Relaxed surfaces of SrLa4Al4SiLi10O20 (Cm)

Miller indices refer to the conventional cell with roughly a = 15.2 Å, b = 7.3 Å, c = 10.7 Å, beta = 131.1°. A slab's termination, or an adsorbate's site, needn't be the most stable one. Unless it was free, the lattice is the bulk crystal's, which may come from another functional.

A (20-1) slab (8 Al, 8 La, 20 Li, 40 O, 2 Si and 2 Sr atoms), relaxed in r2SCAN with the first 34 atoms held:
80
Lattice="7.3558 0 0 -3.6779 8.0669 0 0 0 30.4573" pbc="T T F"
O 1.432 0.165 12.158
O 5.924 0.165 12.158
O 3.678 5.697 12.407
La 0 3.898 12.687
Al 3.678 3.948 12.677
O 0 6.404 12.825
Li 1.86 1.565 13.424
Li 5.496 1.565 13.424
O 2.227 3.496 13.589
O 5.129 3.496 13.589
O 3.678 0.844 13.959
O 0 1.701 14.181
Si 0 7.286 14.213
La 3.678 7.353 14.166
Li -1.836 4.916 14.936
Li 1.836 4.916 14.936
O -1.359 6.901 15.063
O 1.359 6.901 15.063
O 0 4.337 15.394
Al 0 2.589 15.719
O 3.678 5.018 15.697
La 3.678 2.59 15.754
Li 1.83 0.247 16.509
Li 5.525 0.247 16.509
O 1.486 2.189 16.593
O 5.87 2.189 16.593
O 3.678 7.659 16.771
Al 3.678 5.953 17.206
O 3.678 0.274 17.26
La 0 5.898 17.285
Li 1.814 3.541 18.001
Li 5.542 3.541 18.001
O -2.239 5.556 18.164
O 2.239 5.556 18.164
La 0 2.183 8.252
O 3.678 4.164 8.25
O 0 4.263 8.396
O 2.2 1.749 9.001
O 5.156 1.749 9.001
Al 3.678 2.64 8.996
Li -1.584 7.984 8.961
Li 1.584 7.984 8.961
O 0 7.121 9.37
O 3.678 7.947 9.529
Al 0 5.409 9.718
La 3.678 5.576 9.904
Li 1.725 3.136 10.465
Li 5.631 3.136 10.465
O -1.431 5.017 10.714
O 1.431 5.017 10.714
O 0 2.36 10.833
O 3.678 3.127 10.96
Al 0 0.624 11.206
Sr 3.678 0.56 11.333
Li -1.784 6.337 12.072
Li 1.784 6.337 12.072
O 3.678 2.948 18.271
Al 3.678 1.216 18.742
O 0 3.779 18.766
Sr 0 1.25 18.941
Li -1.856 6.945 19.61
Li 1.856 6.945 19.61
O 2.267 0.819 19.689
O 5.089 0.819 19.689
O 0 6.407 19.917
La 3.678 4.369 20.236
Al 0 4.69 20.305
O 3.678 6.956 20.394
O -1.479 4.372 21.238
O 1.479 4.372 21.238
La 3.678 0.266 21.614
O 0 1.387 21.571
Li 1.589 2.506 21.647
Li 5.767 2.506 21.647
O 3.678 2.481 21.745
Si 3.678 7.836 21.823
Li -1.819 5.638 22.498
Li 1.819 5.638 22.498
O -2.254 7.383 22.537
O 2.254 7.383 22.537

A (010) slab (12 Al, 12 La, 30 Li, 60 O, 3 Si and 3 Sr atoms), relaxed in r2SCAN with the first 50 atoms held:
120
Lattice="10.6323 0 0 0.6908 11.4929 0 0 0 26.7158" pbc="T T F"
Li 5.318 0.034 11.522
Li 2.179 1.11 11.526
Li 9.715 2.256 11.527
Li 6.592 3.481 11.498
Li 3.495 4.608 11.494
Li 0.347 5.78 11.515
Li 7.841 6.856 11.512
Li 4.744 8.002 11.51
Li 1.621 9.228 11.54
Li 9.156 10.355 11.544
O 8.412 0.813 11.872
O 2.197 3.059 11.919
O 6.672 5.367 11.926
O 11.017 7.737 11.907
O 4.705 10.023 11.999
Sr 10.6 0.019 13.358
O 6.05 0.125 13.358
O 2.769 0.455 13.358
Al 7.508 1.142 13.358
La 4.43 2.338 13.358
O 10.361 2.538 13.358
O 7.036 2.854 13.358
Al 1.236 3.448 13.358
La 8.72 4.584 13.358
O 4.23 4.732 13.358
O 0.817 5.174 13.358
Al 5.707 5.736 13.358
La 2.562 6.862 13.358
O 8.63 6.999 13.358
O 5.26 7.456 13.358
Al 10.049 8.055 13.358
La 6.993 9.178 13.358
O 2.509 9.366 13.358
O 9.52 9.735 13.358
Si 3.829 10.346 13.358
O 4.705 10.023 14.717
O 8.412 0.813 14.843
O 2.197 3.059 14.797
O 6.672 5.367 14.79
O 11.017 7.737 14.809
Li 5.318 0.034 15.193
Li 2.179 1.11 15.19
Li 9.715 2.256 15.188
Li 6.592 3.481 15.218
Li 3.495 4.608 15.222
Li 0.347 5.78 15.2
Li 7.841 6.856 15.204
Li 4.744 8.002 15.205
Li 1.621 9.228 15.176
Li 9.156 10.355 15.172
Li 2.072 0.918 7.801
Li 3.657 4.774 7.87
Li 4.88 7.77 7.935
Li 1.558 9.336 7.939
Li 5.182 0.362 8.181
O 3.744 6.473 8.195
O 1.843 11.02 8.242
O 5.923 1.958 8.348
O 8.11 8.664 8.381
O 9.837 4.164 8.517
O 3.416 1.057 8.964
O 3.831 3.878 9.413
O 2.154 8.518 9.427
Al 4.606 2.306 9.475
O 5.419 8.374 9.548
La 7.713 1.184 9.571
Al 2.681 6.828 9.592
La 9.869 8.01 9.59
Al 7.001 9.2 9.601
O 6.524 10.904 9.641
La 1.148 3.569 9.652
Sr 5.826 5.687 9.703
O 1.227 5.854 9.747
La 3.817 10.273 9.736
Al 0.855 11.397 9.687
O 10.375 1.599 9.794
Si 8.895 4.533 9.762
O 8.407 6.09 9.837
O 10.063 10.401 9.82
O 7.589 3.568 9.927
O 5.219 2 11.114
O 9.825 4.253 11.125
O 3.558 6.578 11.129
O 7.823 8.779 11.132
O 1.959 11.058 11.051
O 5.219 2 15.601
O 9.825 4.253 15.591
O 3.558 6.578 15.587
O 7.823 8.779 15.584
O 1.959 11.058 15.665
O 7.589 3.568 16.789
O 10.375 1.599 16.921
O 8.407 6.09 16.879
O 10.063 10.401 16.895
Si 8.895 4.533 16.954
Sr 5.826 5.687 17.013
O 1.227 5.854 16.969
La 3.817 10.273 16.98
Al 0.855 11.397 17.029
La 7.713 1.184 17.144
La 1.148 3.569 17.064
Al 2.681 6.828 17.124
La 9.869 8.01 17.126
Al 7.001 9.2 17.115
O 6.524 10.904 17.075
Al 4.606 2.306 17.241
O 5.419 8.374 17.167
O 3.831 3.878 17.302
O 2.154 8.518 17.289
O 3.416 1.057 17.752
O 9.837 4.164 18.199
O 8.11 8.664 18.335
O 5.923 1.958 18.368
Li 5.182 0.362 18.535
O 3.744 6.473 18.521
O 1.843 11.02 18.474
Li 3.657 4.774 18.846
Li 4.88 7.77 18.781
Li 1.558 9.336 18.777
Li 2.072 0.918 18.915

A (20-1) slab (8 Al, 8 La, 20 Li, 40 O, 2 Si and 2 Sr atoms), relaxed in r2SCAN with the first 32 atoms held:
80
Lattice="7.3558 0 0 -3.6779 8.0669 0 0 0 30.5145" pbc="T T F"
O 3.678 3.732 12.35
La 0 1.986 12.71
Al 3.678 1.984 12.675
O 0 4.413 12.653
O 2.192 1.584 13.549
O 5.163 1.584 13.549
Li -1.83 7.709 13.465
Li 1.83 7.709 13.465
O 0 7.054 13.727
Al 0 5.348 14.162
La 3.678 5.293 14.242
O 3.678 7.736 14.216
Li 1.864 2.936 14.957
Li 5.492 2.936 14.957
O -1.439 4.951 15.121
O 1.439 4.951 15.121
O 0 2.332 15.394
Al 0 0.581 15.742
Sr 3.678 0.614 15.665
O 3.678 3.122 15.651
Li -1.832 6.352 16.475
Li 1.832 6.352 16.475
O 1.432 0.165 16.688
O 5.924 0.165 16.688
O 3.678 5.697 16.938
La 0 3.898 17.217
Al 3.678 3.948 17.207
O 0 6.404 17.355
Li 1.86 1.565 17.955
Li 5.496 1.565 17.955
O 2.227 3.496 18.12
O 5.129 3.496 18.12
Sr 0 0.076 7.89
O 3.678 2.204 8.221
O 0 2.154 8.568
Al 3.678 0.664 8.94
Li -1.6 6.034 8.871
Li 1.6 6.034 8.871
O -1.467 7.824 8.923
O 1.467 7.824 8.923
O 0 5.201 9.371
O 3.678 6.034 9.47
Al 0 3.467 9.698
La 3.678 3.581 9.899
Li 1.394 1.304 9.963
Li 5.961 1.304 9.963
O 1.453 3.093 10.656
O 5.903 3.093 10.656
O 0 0.313 10.865
O 3.678 1.124 10.945
Si 3.678 6.764 10.983
La 0 6.748 11.26
O -2.332 6.266 11.794
O 2.332 6.266 11.794
Li -1.805 4.332 12.012
Li 1.805 4.332 12.012
O 3.678 0.866 18.367
Si 0 7.317 18.702
O 0 1.745 18.822
La 3.678 7.371 18.901
O -1.35 6.934 19.534
O 1.35 6.934 19.534
Li -1.841 4.911 19.57
Li 1.841 4.911 19.57
O 0 4.435 19.836
O 3.678 5.02 20.234
La 3.678 2.471 20.25
Al 0 2.74 20.318
O 1.488 2.49 21.261
O 5.867 2.49 21.261
O 3.678 7.681 21.328
O 3.678 0.533 21.692
Li 1.593 0.643 21.689
Li 5.762 0.643 21.689
La 0 6.358 21.677
Al 3.678 5.96 21.785
Li 1.791 3.765 22.519
Li 5.565 3.765 22.519
O -2.096 5.517 22.496
O 2.096 5.517 22.496

A (221) slab (16 Al, 16 La, 40 Li, 80 O, 4 Si and 4 Sr atoms), relaxed in r2SCAN with the first 60 atoms held:
160
Lattice="8.4414 0 0 0.8755 20.4814 0 0 0 25.5481" pbc="T T F"
Li 1.298 1.029 11.438
La 6.253 8.236 11.441
Li 8.025 19.471 11.444
La 4.254 0.007 11.493
Al 6.873 2.082 11.472
Li 3.958 3.071 11.509
La 0.99 4.046 11.5
Li 6.562 5.101 11.511
Al 3.617 6.119 11.485
Li 0.703 7.184 11.456
Li 3.345 9.258 11.48
Al 0.439 10.237 11.482
Li 5.938 11.293 11.468
Sr 3.024 12.272 11.472
Li 8.624 13.302 11.497
Si 5.685 14.353 11.47
Li 2.785 15.334 11.502
La 8.343 16.428 11.472
Li 5.364 17.421 11.451
Al 2.465 18.435 11.471
O 5.574 13.033 12.443
O 5.829 15.686 12.431
O 6.686 0.633 12.499
O 7.068 3.509 12.493
O 3.349 4.676 12.457
O 3.821 7.541 12.525
O 8.714 8.799 12.514
O 0.547 11.66 12.529
O 2.349 17.015 12.519
O 2.62 19.891 12.471
O 4.022 1.813 13.029
O 6.065 10.082 13.019
O 8.495 14.56 13.039
O 5.252 18.622 13.041
O 1.176 2.213 13.06
O 0.752 5.98 13.11
O 6.557 6.374 13.097
O 3.191 10.357 13.084
O 2.931 14.204 13.068
O 8.131 18.228 13.091
La 8.434 0.045 14.04
Li 1.764 11.28 14.044
Li 4.354 13.319 14.037
Li 5.526 1.067 14.079
Al 2.619 2.047 14.082
Li 8.118 3.102 14.067
Sr 5.204 4.081 14.071
Li 2.363 5.111 14.096
Si 7.866 6.162 14.07
Li 4.966 7.143 14.101
La 2.082 8.238 14.072
Li 7.545 9.23 14.051
Al 4.646 10.244 14.07
La 7.31 12.298 14.093
Al 1.488 14.372 14.072
Li 7.014 15.362 14.109
La 4.046 16.337 14.1
Li 1.177 17.391 14.111
Al 6.673 18.41 14.084
Li 3.759 19.474 14.055
O 1.269 1.947 7.914
O 4.069 2.293 7.916
O 6.315 5.877 7.885
O 1.001 6.437 7.886
O 3.143 10.057 7.906
O 6.281 10.442 7.881
O 8.283 14.14 7.945
O 5.113 18.149 7.876
O 8.219 18.521 7.891
O 3.013 14.532 7.987
Al 7.89 6.148 8.634
Si 2.651 2.101 8.705
Al 4.713 10.272 8.666
Al 1.423 14.303 8.709
Al 6.687 18.383 8.661
Sr 9.29 20.429 8.739
La 5.279 4.137 8.837
La 2.162 8.212 8.788
La 7.286 12.269 8.814
La 4.048 16.416 8.798
Li 0.147 2.969 8.949
Li 7.226 9.269 8.927
Li 7.357 15.366 8.937
Li 0.784 17.471 8.94
Li 4.317 19.441 8.941
Li 5.059 1.081 8.971
Li 1.826 5.171 8.96
Li 5.491 7.141 8.956
Li 2.171 11.214 9.001
Li 3.989 13.34 9.004
O 2.815 0.749 9.687
O 2.594 3.468 9.696
O 7.998 4.664 9.667
O 7.699 7.575 9.719
O 4.713 8.758 9.705
O 4.715 11.732 9.716
O 1.38 12.817 9.727
O 6.518 19.883 9.689
O 1.413 15.783 9.777
O 6.662 16.952 9.799
O 1.837 9.925 10.447
O 3.885 18.255 10.442
O 8.315 1.863 10.48
O 5.448 2.33 10.451
O 5.079 5.873 10.5
O 2.187 6.369 10.48
O 7.433 10.433 10.483
O 7.019 14.143 10.534
O 4.366 14.584 10.525
O 1.005 18.61 10.507
O 7.774 4.826 15.013
O 7.984 7.497 15.021
O 4.754 11.714 15.031
O 6.465 16.953 15.044
O 2.537 0.606 15.097
O 2.682 3.49 15.096
O 4.55 8.803 15.094
O 1.309 12.909 15.062
O 1.606 15.816 15.086
O 6.841 19.852 15.109
O 8.252 1.663 15.776
O 2.231 6.548 15.818
O 1.816 9.766 15.846
O 7.433 10.591 15.772
O 4.188 14.724 15.841
O 3.81 18.078 15.817
O 5.38 2.372 15.854
O 5.093 5.82 15.855
O 6.998 13.821 15.853
O 1.256 19.018 15.891
Li 1.254 0.532 16.547
Li 4.006 3.531 16.545
Li 6.499 4.749 16.533
Li 0.812 7.625 16.588
Li 3.282 8.82 16.632
Li 6.019 11.768 16.554
Li 8.527 12.942 16.624
Li 2.766 15.807 16.628
Li 5.316 16.978 16.637
Li 8.119 19.877 16.64
La 4.318 0.097 16.723
La 3.037 12.295 16.72
La 1.072 4.146 16.752
La 6.204 8.169 16.769
Sr 8.234 16.36 16.816
Si 2.54 18.484 16.845
Al 6.853 2.07 16.857
Al 3.658 6.169 16.886
Al 8.832 10.23 16.87
Al 5.609 14.337 16.923
O 7.451 3.559 17.569
O 8.233 8.753 17.621
O 0.994 11.691 17.622
O 2.029 17.183 17.624
O 3.099 19.8 17.632
O 6.31 0.6 17.666
O 3.069 4.696 17.65
O 4.199 7.638 17.689
O 4.996 12.847 17.659
O 6.147 15.78 17.692

A (100) slab (8 Al, 8 La, 20 Li, 40 O, 2 Si and 2 Sr atoms), relaxed in r2SCAN with the first 31 atoms held:
80
Lattice="7.3558 0 0 0 10.6323 0 0 0 26.7744" pbc="T T F"
O 3.678 5.933 11.483
La 3.678 1.232 11.684
Al 0 1.274 11.713
Li 1.848 6.579 11.766
Li 5.508 6.579 11.766
O 1.451 0.307 12.031
O 5.904 0.307 12.031
O 0 6.063 12.312
O 0 2.693 12.769
Li 1.846 3.483 12.912
Li 5.51 3.483 12.912
La 0 8.762 12.905
Al 3.678 8.786 12.88
O 2.192 7.882 13.208
O 5.163 7.882 13.208
O 3.678 2.892 13.566
O 3.678 10.244 13.896
Li 1.842 0.344 13.987
Li 5.513 0.344 13.987
Al 0 5.616 14.032
Sr 3.678 5.694 14.002
O 1.432 4.651 14.4
O 5.924 4.651 14.4
O 0 10.506 14.594
O 0 7.093 15.035
Si 3.678 2.523 15.168
La 0 2.603 15.184
Li 1.864 7.828 15.16
Li 5.492 7.828 15.16
O 2.319 1.647 15.492
O 5.037 1.647 15.492
O 0 7.785 7.892
Sr 0 10.121 8.129
Li 1.598 5.224 8.276
Li 5.758 5.224 8.276
O 0 4.261 8.441
O 2.254 9.562 8.667
O 5.102 9.562 8.667
O 3.678 5.102 8.828
Al 3.678 10.447 8.781
O 3.678 1.432 9.291
Li 1.784 2.285 9.436
Li 5.572 2.285 9.436
Si 0 7.41 9.437
La 3.678 7.383 9.401
O 1.364 6.562 9.834
O 5.992 6.562 9.834
O 0 1.615 9.962
O 0 8.761 10.435
Al 3.678 4.438 10.497
La 0 4.314 10.604
Li 1.754 9.649 10.575
Li 5.602 9.649 10.575
O 2.281 3.431 10.946
O 5.074 3.431 10.946
O 3.678 9.258 11.137
O 3.678 7.488 15.781
O 3.678 3.81 16.201
La 3.678 9.944 16.229
Li 1.862 4.656 16.303
Li 5.494 4.656 16.303
Al 0 10.218 16.408
O 0 4.183 16.943
O 1.385 9.231 16.887
O 5.97 9.231 16.887
O 0 1.23 17.286
La 0 6.838 17.367
Al 3.678 6.993 17.492
Li 2.074 1.442 17.693
Li 5.282 1.442 17.693
O 2.223 5.961 17.714
O 5.133 5.961 17.714
O 3.678 0.518 18.139
Al 0 2.92 18.222
O 3.678 8.358 18.538
La 3.678 3.985 18.632
Li 2.434 9.626 18.652
Li 4.922 9.626 18.652
O 1.646 2.937 18.819
O 5.709 2.937 18.819
